Relaxed structures from a DFT study of a free-standing 1.32 nm diameter [100] nanowire of Nb (Im-3m); 25 atoms per repeat

They can include metastable forms, forms that only their symmetry keeps from distorting, and reference structures, such as a clean host or a free molecule. Many lattices were held, and may come from another functional.

A wire (25 Nb atoms), relaxed in PBEsol:
25
Lattice="3.3199 0 0 0 24.3 0 0 -12.15 21.0444" pbc="T F F"
Nb 1.66 3.787 5.98
Nb 0 6.075 5.962
Nb 1.66 8.363 5.98
Nb 0 1.697 6.144
Nb 0 10.453 6.144
Nb 1.66 1.534 8.234
Nb 1.66 6.075 8.2
Nb 1.66 10.616 8.234
Nb 0 3.818 8.265
Nb 0 8.332 8.265
Nb 0 1.516 10.522
Nb 1.66 3.753 10.522
Nb 0 6.075 10.522
Nb 1.66 8.397 10.522
Nb 0 10.634 10.522
Nb 1.66 1.534 12.81
Nb 0 3.818 12.779
Nb 1.66 6.075 12.844
Nb 0 8.332 12.779
Nb 1.66 10.616 12.81
Nb 0 1.697 14.9
Nb 0 10.453 14.9
Nb 1.66 3.787 15.064
Nb 0 6.075 15.083
Nb 1.66 8.363 15.064

A wire (25 Nb atoms), relaxed in r2SCAN:
25
Lattice="3.3199 0 0 0 24.3 0 0 -12.15 21.0444" pbc="T F F"
Nb 1.66 3.75 5.922
Nb 0 6.075 5.908
Nb 1.66 8.4 5.922
Nb 0 1.64 6.086
Nb 0 10.51 6.086
Nb 1.66 1.476 8.196
Nb 0 3.788 8.234
Nb 1.66 6.075 8.167
Nb 0 8.362 8.234
Nb 1.66 10.674 8.196
Nb 0 1.463 10.522
Nb 1.66 3.72 10.522
Nb 0 6.075 10.522
Nb 1.66 8.43 10.522
Nb 0 10.687 10.522
Nb 1.66 1.476 12.848
Nb 0 3.788 12.81
Nb 0 8.362 12.81
Nb 1.66 10.674 12.848
Nb 1.66 6.075 12.878
Nb 0 1.64 14.958
Nb 0 10.51 14.958
Nb 1.66 3.75 15.123
Nb 0 6.075 15.136
Nb 1.66 8.4 15.123

A wire (25 Nb atoms, net moment 3.1 μB), relaxed in r2SCAN:
25
Lattice="3.3199 0 0 0 24.3 0 0 -12.15 21.0444" pbc="T F F"
Nb 1.66 3.752 5.922
Nb 0 6.075 5.909
Nb 1.66 8.398 5.922
Nb 0 1.638 6.085
Nb 0 10.512 6.084
Nb 1.66 1.476 8.199
Nb 0 3.787 8.233
Nb 1.66 6.075 8.168
Nb 0 8.363 8.233
Nb 1.66 10.674 8.199
Nb 0 1.464 10.522
Nb 1.66 3.721 10.522
Nb 0 6.075 10.522
Nb 1.66 8.429 10.522
Nb 0 10.686 10.522
Nb 1.66 1.476 12.845
Nb 0 3.787 12.811
Nb 0 8.363 12.811
Nb 1.66 10.674 12.846
Nb 1.66 6.075 12.877
Nb 0 1.638 14.96
Nb 0 10.512 14.96
Nb 1.66 3.752 15.123
Nb 0 6.075 15.136
Nb 1.66 8.398 15.123
